Relaxed surfaces of ZrSc2O5 (C2/c)

Miller indices refer to the conventional cell with roughly a = 10.7 Å, b = 5.4 Å, c = 7.5 Å, beta = 111.0°. A slab's termination, or an adsorbate's site, needn't be the most stable one. Unless it was free, the lattice is the bulk crystal's, which may come from another functional.

A (10-1) slab (60 O, 24 Sc and 12 Zr atoms), relaxed in r2SCAN:
96
Lattice="10.5844 0 0 0 10.7643 0 0 0 25.4886" pbc="T T F"
O 5.498 9.175 7.637
O 0.191 4.335 7.693
O 6.642 6.173 8.331
O 1.561 1.82 8.427
O 1.348 7.28 8.366
O 6.84 0.908 8.458
Sc 10.182 2.76 8.642
Sc 4.901 10.724 8.647
O 2.987 4.61 8.887
Sc 4.797 5.472 8.9
Sc 10.09 7.991 8.911
O 8.281 8.854 8.873
O 8.221 3.477 8.991
Zr 6.333 8.102 8.984
O 2.937 9.977 8.974
O 9.812 0.684 9.143
Zr 1.044 5.372 9.071
O 4.516 2 9.227
Zr 1.2 0.167 9.43
Zr 6.494 2.53 9.532
O 4.427 7.249 9.503
O 9.709 6.233 9.564
Sc 2.769 2.817 9.772
Sc 7.937 5.335 9.779
Sc 2.654 8.113 9.803
Sc 8.068 10.657 9.763
O 0.621 3.568 10.219
O 5.863 4.466 10.231
O 0.573 9.017 10.23
O 5.925 9.869 10.201
O 1.75 6.488 11.029
O 7.019 6.953 10.973
O 1.77 1.126 11.065
O 7.106 1.556 11.115
O 2.908 3.573 11.775
O 8.157 4.479 11.807
O 2.876 8.956 11.792
O 8.218 9.896 11.759
Sc 0.783 2.767 12.162
Sc 6.112 5.333 12.194
Sc 0.822 8.076 12.17
Sc 6.087 10.723 12.15
O 4.31 0.827 12.472
O 9.611 1.86 12.487
O 4.328 6.189 12.498
O 9.602 7.283 12.51
Zr 7.681 8.047 12.555
Zr 2.429 0 12.744
Zr 2.429 5.382 12.744
Zr 7.762 2.717 12.934
O 5.84 3.482 12.978
O 0.53 4.575 12.991
O 5.831 8.904 13.001
O 0.548 9.937 13.017
Sc 9.356 0.041 13.338
Sc 4.037 2.688 13.318
Sc 9.331 5.431 13.294
Sc 4.076 7.998 13.326
O 7.224 0.868 13.73
O 1.982 1.809 13.697
O 7.286 6.286 13.682
O 1.95 7.191 13.714
O 8.336 9.208 14.374
O 3.088 9.639 14.424
O 8.423 3.812 14.515
O 3.108 4.276 14.46
O 9.518 0.895 15.287
O 4.285 1.747 15.258
O 9.579 6.298 15.258
O 4.237 7.196 15.269
Sc 7.375 0.107 15.726
Sc 2.204 2.652 15.686
Sc 7.506 5.429 15.71
Sc 2.089 7.947 15.717
O 5.734 4.531 15.924
O 0.431 3.515 15.985
Zr 8.949 8.234 15.957
Zr 3.658 10.597 16.059
O 0.342 8.765 16.262
O 5.631 10.08 16.346
Zr 3.814 5.392 16.417
O 1.921 0.788 16.515
Zr 9.11 2.662 16.504
O 7.222 7.288 16.497
O 7.162 1.911 16.615
Sc 5.353 2.774 16.578
Sc 0.061 5.292 16.589
O 1.871 6.154 16.601
Sc 10.542 0.041 16.842
Sc 5.261 8.004 16.847
O 8.602 9.857 17.031
O 3.51 3.484 17.122
O 3.297 8.944 17.062
O 8.8 4.591 17.158
O 4.667 6.429 17.796
O 9.944 1.59 17.851

A (11-2) slab (40 O, 16 Sc and 8 Zr atoms), relaxed in r2SCAN:
64
Lattice="6.0077 0 0 -1.2346 10.8727 0 0 0 27.3283" pbc="T T F"
O -0.003 7.47 7.781
O 1.72 9.906 8.21
O 4.768 10.753 8.28
Sc 4.078 0.514 8.611
O 5.104 2.482 8.689
O 2.454 1.953 8.754
Zr 0.013 9.181 8.776
O 4.289 5.462 8.923
Sc 0.134 6.124 9.125
Zr 3.557 3.59 9.197
Sc 0.697 1.388 9.513
O 1.764 4.907 9.51
Sc 3.035 6.821 9.765
O 4.316 8.289 9.997
O 1.162 7.664 10.091
O 4.587 0.566 10.622
O -0.024 10.521 10.676
O 0.536 2.652 11.221
O 3.65 3.575 11.21
Sc 4.116 9.64 11.467
Sc 1.564 4.318 11.599
O 2.827 6.233 11.695
O 0.034 5.679 11.761
Zr 4.839 1.94 12.131
Zr 1.143 7.519 12.183
O 2.244 9.228 12.237
Sc 0.759 10.594 12.578
Sc 4.309 5.147 12.709
O -0.515 8.604 12.656
O 3.012 1.398 13.023
O 5.934 0.456 13.058
O 2.288 4.351 13.61
O 4.915 3.389 13.718
O 4.191 6.342 14.305
O 1.269 7.285 14.27
Sc 2.894 2.594 14.619
O 0.476 10.01 14.672
Sc -0.798 8.019 14.751
Zr 0.053 0.221 15.145
O 3.725 9.385 15.091
Zr 2.364 5.801 15.197
O 4.376 1.508 15.633
O 1.161 2.062 15.567
Sc -0.369 3.423 15.729
Sc 1.853 8.973 15.861
O 3.553 4.166 16.119
O 0.659 5.089 16.108
O 2.616 7.175 16.706
O -0.015 8.092 16.652
O 0.034 0.077 17.237
O 1.652 10.324 17.331
Sc 4.168 0.919 17.563
O 5.44 2.833 17.818
Sc 0.499 6.352 17.815
Zr 3.647 4.151 18.131
Sc 1.061 1.617 18.204
O 2.914 2.279 18.405
O 2.1 5.259 18.639
O 4.749 5.788 18.574
Zr -0.052 9.432 18.553
Sc 3.125 7.227 18.717
O 1.2 7.86 19.049
O 4.248 8.708 19.118
O 1.198 0.271 19.548

A (31-4) slab (60 O, 24 Sc and 12 Zr atoms), relaxed in r2SCAN:
96
Lattice="9.6968 0 0 -0.0301 11.8742 0 0 0 26.3562" pbc="T T F"
O 2.127 9.414 7.819
O 1.727 0.566 8.212
O 0.488 2.938 8.509
O 6.679 7.678 8.61
O 8.488 5.345 8.73
O 0.942 6.884 8.707
Sc 2.484 2.266 8.886
Sc 8.597 7.459 8.852
Zr 1.102 10.712 8.87
O 2.74 4.398 9
O 7.152 0.311 9.138
Sc 8.792 1.608 9.122
Zr 0.754 4.874 9.054
Sc 2.4 8.08 9.145
O 9.048 9.577 9.068
O 4.564 2.417 9.214
O 7.547 2.761 10.131
O 9.568 0.192 10.266
Zr 5.904 1.431 10.322
O 5.755 5.348 10.36
Zr 6.033 7.438 10.396
O 3.978 7.818 10.376
O 2.153 9.83 10.385
Sc 7.859 10.633 10.368
Sc 4.179 4.11 10.453
Sc 7.675 4.735 10.5
O 6.179 9.522 10.736
O 4.387 0.073 10.838
O 8.087 7.003 10.797
O 2.308 2.467 10.924
Sc 4.253 9.972 10.927
O 0.252 4.84 10.992
O 7.271 0.387 11.894
O 4.983 2.671 11.874
O 3.06 5.092 11.91
O 1.376 7.63 12.048
O 9.146 10.087 12.113
Sc 3.265 1.124 12.176
Sc 9.492 0.478 12.339
Zr 1.529 3.762 12.418
Sc 9.417 6.48 12.363
Sc 3.312 7.006 12.433
Zr 1.448 9.685 12.512
O 1.703 11.742 12.51
O 7.675 4.951 12.648
O 9.599 2.461 12.679
O 5.429 7.293 12.689
O 3.552 9.361 12.675
O 4.633 0.618 13.681
O 2.756 2.686 13.667
O 0.51 5.028 13.708
O 8.283 7.519 13.677
Zr 6.737 0.295 13.844
O 6.452 10.112 13.846
Sc 4.873 2.974 13.923
Zr 6.656 6.217 13.939
Sc 8.465 3.499 13.993
Sc 8.39 9.501 14.018
Sc 4.92 8.855 14.18
O 8.706 11.766 14.243
O 6.808 2.349 14.308
O 5.125 4.887 14.447
O 3.202 7.308 14.482
O 0.914 9.592 14.462
Sc 3.932 0.008 15.429
O 7.933 5.139 15.364
O 5.877 7.512 15.432
O 3.798 9.906 15.519
O 2.006 0.457 15.62
O 0.098 2.976 15.559
Sc 0.51 5.244 15.856
Sc 4.006 5.87 15.903
O 6.032 0.149 15.971
O 4.207 2.162 15.98
Zr 2.152 2.542 15.96
O 2.43 4.631 15.996
Zr 2.281 8.549 16.034
Sc 0.296 11.221 15.989
O 8.313 9.788 16.09
O 0.638 7.219 16.225
O 3.621 7.562 17.142
Sc 5.785 1.9 17.211
Sc 9.09 8.371 17.234
O 1.033 9.668 17.218
O 8.833 0.402 17.289
Zr 7.431 5.105 17.302
O 5.445 5.582 17.356
Sc 9.285 2.521 17.504
Sc 5.701 7.713 17.47
Zr 7.053 11.142 17.486
O 7.243 3.095 17.649
O 9.394 4.634 17.626
O 1.505 2.302 17.746
O 7.697 7.042 17.847
O 6.458 9.413 18.144
O 6.058 0.565 18.537

A (100) slab (30 O, 12 Sc and 6 Zr atoms), relaxed in r2SCAN:
48
Lattice="5.3822 0 0 0 7.4023 0 0 0 28.7083" pbc="T T F"
O 4.449 0.371 7.549
O 0.933 4.072 7.549
Sc 2.796 1.101 8.153
Sc 2.586 4.802 8.153
O 3.551 2.999 8.509
O 1.832 6.7 8.509
Zr 0.006 3.639 9.246
Zr 5.377 7.34 9.246
O 1.069 1.813 9.367
O 4.313 5.514 9.367
O 3.536 0.707 10.096
O 1.846 4.408 10.096
Sc 2.711 2.561 10.731
Sc 2.671 6.262 10.731
O 4.542 3.256 11.193
O 0.84 6.957 11.193
O 1.847 2.397 12.503
O 3.535 6.098 12.503
Sc 0.006 3.131 12.994
Sc 5.376 6.832 12.994
O 4.51 1.272 13.567
O 0.872 4.973 13.567
O 1.625 0.114 14.354
Zr 2.691 1.964 14.354
O 3.757 3.815 14.354
Zr 2.691 5.666 14.354
O 0.872 2.657 15.142
O 4.51 6.358 15.142
Sc 5.376 0.798 15.714
Sc 0.006 4.5 15.714
O 3.535 1.532 16.205
O 1.847 5.234 16.205
O 0.84 0.673 17.515
O 4.542 4.375 17.515
Sc 2.671 1.368 17.977
Sc 2.711 5.069 17.977
O 1.846 3.222 18.613
O 3.536 6.924 18.613
O 4.313 2.116 19.341
O 1.069 5.817 19.341
Zr 5.377 0.29 19.462
Zr 0.006 3.991 19.462
O 1.832 0.93 20.199
O 3.551 4.631 20.199
Sc 2.586 2.828 20.556
Sc 2.796 6.529 20.556
O 0.933 3.558 21.159
O 4.449 7.259 21.159

A (001) slab (40 O, 16 Sc and 8 Zr atoms), relaxed in r2SCAN:
64
Lattice="6.0077 0 0 -1.1859 9.624 0 0 0 28.7789" pbc="T T F"
O 1.453 1.268 7.218
Zr 0.028 0.082 7.789
O 3.266 8.394 7.919
O 3.694 3.14 8.427
O -0.133 8.172 8.491
Sc 2.18 2.094 8.912
O 2.376 6.222 9.247
Sc 4.291 6.918 9.155
O 5.819 1.281 9.326
Sc 1.725 8.231 9.276
Sc 5.192 3.381 9.542
O -0.511 5.391 9.679
O 3.043 0.554 9.874
O 1.269 3.374 10.403
Zr 1.298 5.459 10.746
O 3.772 8.185 10.662
Zr 4.731 0.593 11.073
O 1.16 7.504 11.284
O 4.697 2.691 11.366
O 0.565 0.691 12.037
O 2.994 5.447 11.988
Sc 0.731 2.671 12.458
Sc 3.131 7.399 12.545
O 0.121 4.766 12.602
O 2.497 9.569 12.719
Sc 0.44 8.792 12.786
Sc 4.023 3.979 12.882
O 2.53 2.674 13.328
O 4.98 7.472 13.315
O 5.263 2.397 14.012
O 1.701 7.214 14.031
Zr 0.046 5.997 14.296
Zr 3.531 1.24 14.483
O 1.877 0.023 14.748
O 4.322 4.84 14.767
O 1.048 4.564 15.451
O 3.419 9.39 15.464
Sc 5.562 3.258 15.897
Sc 1.952 8.07 15.993
O -0.105 7.292 16.06
O 3.456 2.471 16.177
Sc -0.739 9.462 16.234
Sc 2.846 4.567 16.321
O 3.012 6.547 16.742
O 0.584 1.79 16.791
O 4.888 4.546 17.413
O 1.232 9.358 17.495
Zr 4.854 6.645 17.706
Zr 2.279 1.779 18.033
O 4.628 8.676 18.117
O 2.308 3.864 18.376
O 0.534 6.683 18.905
O 4.088 1.846 19.1
Sc 4.393 3.857 19.237
O 1.201 1.015 19.532
O 3.766 5.956 19.453
Sc 0.666 8.631 19.503
Sc 5.294 0.32 19.624
Sc 1.397 5.143 19.867
O 2.524 8.69 20.288
O -0.116 4.098 20.352
O -0.875 8.467 20.86
Zr 3.55 7.156 20.99
O 2.125 5.97 21.561

A (10-1) slab (100 O, 40 Sc and 20 Zr atoms), relaxed in r2SCAN with the first 60 atoms held:
160
Lattice="10.5844 0 0 0 10.7643 0 0 0 32.481" pbc="T T F"
O 5.829 3.532 12.951
O 0.537 4.541 12.951
O 5.829 8.914 12.951
O 0.537 9.924 12.951
Sc 9.372 0.021 13.397
Sc 4.08 2.67 13.397
Sc 9.372 5.403 13.397
Sc 4.08 8.052 13.397
O 7.213 0.869 13.657
O 1.921 1.822 13.657
O 7.213 6.251 13.657
O 1.921 7.205 13.657
O 8.329 3.76 14.492
O 3.036 4.313 14.492
O 8.329 9.143 14.492
O 3.036 9.695 14.492
O 9.444 0.869 15.328
O 4.152 1.822 15.328
O 9.444 6.251 15.328
O 4.152 7.205 15.328
Sc 7.286 0.021 15.588
Sc 1.993 2.67 15.588
Sc 7.286 5.403 15.588
Sc 1.993 8.052 15.588
O 0.243 3.532 16.034
O 5.536 4.541 16.034
O 0.243 8.914 16.034
O 5.536 9.924 16.034
Zr 3.644 0 16.24
Zr 8.936 2.691 16.24
Zr 3.644 5.382 16.24
Zr 8.936 8.073 16.24
O 1.752 0.841 16.447
O 7.044 1.85 16.447
O 1.752 6.223 16.447
O 7.044 7.232 16.447
Sc 5.294 2.712 16.893
Sc 0.002 5.361 16.893
Sc 5.294 8.094 16.893
Sc 0.002 10.743 16.893
O 3.135 3.56 17.153
O 8.428 4.513 17.153
O 3.135 8.942 17.153
O 8.428 9.896 17.153
O 4.251 1.069 17.989
O 9.543 1.622 17.989
O 4.251 6.451 17.989
O 9.543 7.004 17.989
O 5.366 3.56 18.824
O 0.074 4.513 18.824
O 5.366 8.942 18.824
O 0.074 9.896 18.824
Sc 3.208 2.712 19.084
Sc 8.5 5.361 19.084
Sc 3.208 8.094 19.084
Sc 8.5 10.743 19.084
O 6.75 0.841 19.53
O 1.458 1.85 19.53
O 6.75 6.223 19.53
O 1.458 7.232 19.53
O 0.249 4.322 7.642
O 5.542 9.134 7.643
O 6.706 6.181 8.333
O 1.413 7.276 8.333
O 6.902 0.885 8.419
O 1.609 1.807 8.419
Sc 10.236 2.753 8.609
Sc 4.944 10.703 8.609
Sc 4.847 5.472 8.85
O 3.039 4.599 8.872
Sc 10.139 7.984 8.85
O 8.331 8.858 8.873
O 8.277 3.487 8.971
Zr 1.097 5.365 9.016
Zr 6.389 8.092 9.017
O 2.985 9.969 8.97
O 9.854 0.697 9.168
O 4.562 1.994 9.168
Zr 1.247 0.164 9.44
Zr 6.539 2.528 9.44
O 9.764 6.232 9.517
O 4.472 7.224 9.517
Sc 2.826 2.809 9.774
Sc 7.995 5.345 9.8
Sc 2.703 8.112 9.8
Sc 8.118 10.648 9.775
O 0.668 3.573 10.18
O 5.897 4.457 10.187
O 0.606 8.999 10.187
O 5.96 9.884 10.18
O 1.774 6.482 10.99
O 7.066 6.974 10.991
O 1.821 1.126 11.058
O 7.113 1.565 11.058
O 2.948 3.576 11.786
O 8.188 4.486 11.802
O 2.897 8.969 11.802
O 8.241 9.881 11.786
Sc 0.785 2.745 12.111
Sc 6.089 5.38 12.128
Sc 0.797 8.077 12.129
Sc 6.077 10.71 12.111
O 4.32 0.842 12.516
O 9.613 1.85 12.517
O 4.321 6.226 12.548
O 9.614 7.229 12.547
Zr 2.427 5.397 12.659
Zr 7.72 8.06 12.662
Zr 7.732 2.709 12.795
Zr 2.44 10.746 12.797
Zr 10.14 2.674 19.686
Zr 4.847 5.4 19.684
Zr 10.152 8.087 19.819
Zr 4.861 10.75 19.822
O 8.258 8.917 19.933
O 2.966 9.92 19.932
O 8.259 3.532 19.964
O 2.967 4.541 19.965
Sc 1.198 0.002 20.353
Sc 6.503 2.637 20.37
Sc 1.211 5.436 20.37
Sc 6.491 8.07 20.352
O 9.683 0.896 20.679
O 4.339 1.807 20.695
O 9.63 6.266 20.695
O 4.391 7.177 20.679
O 0.175 3.817 21.423
O 5.467 4.256 21.423
O 0.221 9.173 21.49
O 5.513 9.664 21.491
O 1.39 0.925 22.294
O 6.62 1.809 22.301
O 1.327 6.263 22.301
O 6.682 7.147 22.294
Sc 9.877 0.037 22.681
Sc 4.462 2.574 22.707
Sc 9.754 5.499 22.706
Sc 4.584 8.034 22.681
Zr 0.748 2.854 23.041
Zr 6.04 5.218 23.041
O 2.815 8.922 22.964
O 8.107 9.914 22.964
O 2.726 3.388 23.313
O 8.018 4.685 23.313
Zr 6.191 0.017 23.465
O 9.595 1.895 23.51
O 4.302 6.178 23.511
Zr 0.899 8.055 23.464
O 4.248 0.783 23.609
O 9.541 7.289 23.608
Sc 7.732 8.162 23.631
Sc 2.44 10.674 23.631
Sc 7.635 2.629 23.872
Sc 2.343 5.444 23.872
O 5.678 3.575 24.062
O 0.386 4.497 24.062
O 5.874 8.87 24.148
O 0.582 9.966 24.148
O 7.038 1.06 24.838
O 1.745 7.012 24.838

A (11-2) slab (60 O, 24 Sc and 12 Zr atoms), relaxed in r2SCAN with the first 32 atoms held:
96
Lattice="6.0077 0 0 -1.2346 10.8727 0 0 0 33.4265" pbc="T T F"
O 4.867 3.38 13.73
O 4.177 6.375 14.327
O 1.312 7.328 14.27
Sc 2.871 2.574 14.632
Sc -0.769 8.04 14.656
O 0.467 10.018 14.714
O 3.755 9.361 15.098
Zr 0.01 0.295 15.189
Zr 2.396 5.732 15.189
O 1.037 2.102 15.279
O 4.325 1.446 15.663
Sc 5.562 3.424 15.722
Sc 1.921 8.889 15.746
O 3.48 4.135 16.107
O 0.615 5.088 16.051
O -0.074 8.084 16.647
O 2.456 7.102 16.779
O 0.136 0.178 17.319
O 1.766 10.098 17.376
Sc 4.062 0.89 17.705
Sc 0.46 6.297 17.681
O 5.299 2.868 17.763
O 2.579 2.211 18.147
Zr 3.606 4.018 18.238
Zr -0.015 9.454 18.238
O 4.634 5.825 18.329
O 1.914 5.168 18.712
Sc 0.745 1.739 18.795
Sc 3.151 7.146 18.771
O 4.212 8.811 19.1
O 1.069 7.858 19.157
O 4.757 0.934 19.697
O 0.017 7.498 7.76
O 1.742 9.919 8.22
O -1.214 10.77 8.279
Sc 4.101 0.531 8.607
O 5.13 2.497 8.681
O 2.475 1.966 8.769
Zr 0.029 9.201 8.778
O 4.319 5.474 8.917
Sc 0.166 6.135 9.078
Zr 3.584 3.599 9.201
Sc 0.714 1.4 9.531
O 1.788 4.919 9.5
Sc 3.065 6.834 9.751
O 4.327 8.31 9.986
O 1.178 7.663 10.08
O 4.613 0.584 10.611
O -0.012 10.53 10.687
O 0.543 2.658 11.237
O 3.671 3.591 11.211
Sc 4.121 9.664 11.461
Sc 1.578 4.319 11.589
O 2.86 6.253 11.684
O 0.06 5.683 11.8
Zr 4.844 1.934 12.154
Zr 1.186 7.522 12.166
O 2.252 9.246 12.245
O -0.497 8.595 12.638
Sc 0.744 10.599 12.614
Sc 4.319 5.147 12.711
O 3.016 1.393 13.004
O 5.906 0.417 13.066
O 2.3 4.377 13.582
O 0.081 10.809 19.844
O 0.601 2.92 20.423
O 3.718 3.896 20.361
Sc 4.07 10.039 20.716
Sc 1.638 4.587 20.813
O 2.878 6.591 20.789
O 0.129 5.94 21.182
Zr 4.78 2.38 21.273
Zr 1.196 7.664 21.261
O 2.322 9.503 21.626
O -0.478 8.933 21.742
Sc 0.804 10.867 21.837
Sc 4.268 5.522 21.965
O -0.055 0.722 22.215
O 3.073 1.655 22.189
O 2.394 4.656 22.739
O 5.01 3.729 22.815
O 1.203 7.523 23.346
O 4.062 6.875 23.441
Sc -0.683 8.352 23.676
Sc 2.902 2.913 23.895
O 0.593 10.267 23.927
Zr 0.032 0.715 24.225
Sc 2.216 9.051 24.349
O 4.07 9.712 24.509
Zr 2.352 5.985 24.648
O 4.494 1.817 24.745
O 1.141 2.347 24.658
Sc 5.523 3.783 24.819
O 3.595 4.416 25.147
O 0.64 5.267 25.206
O 2.365 7.688 25.667
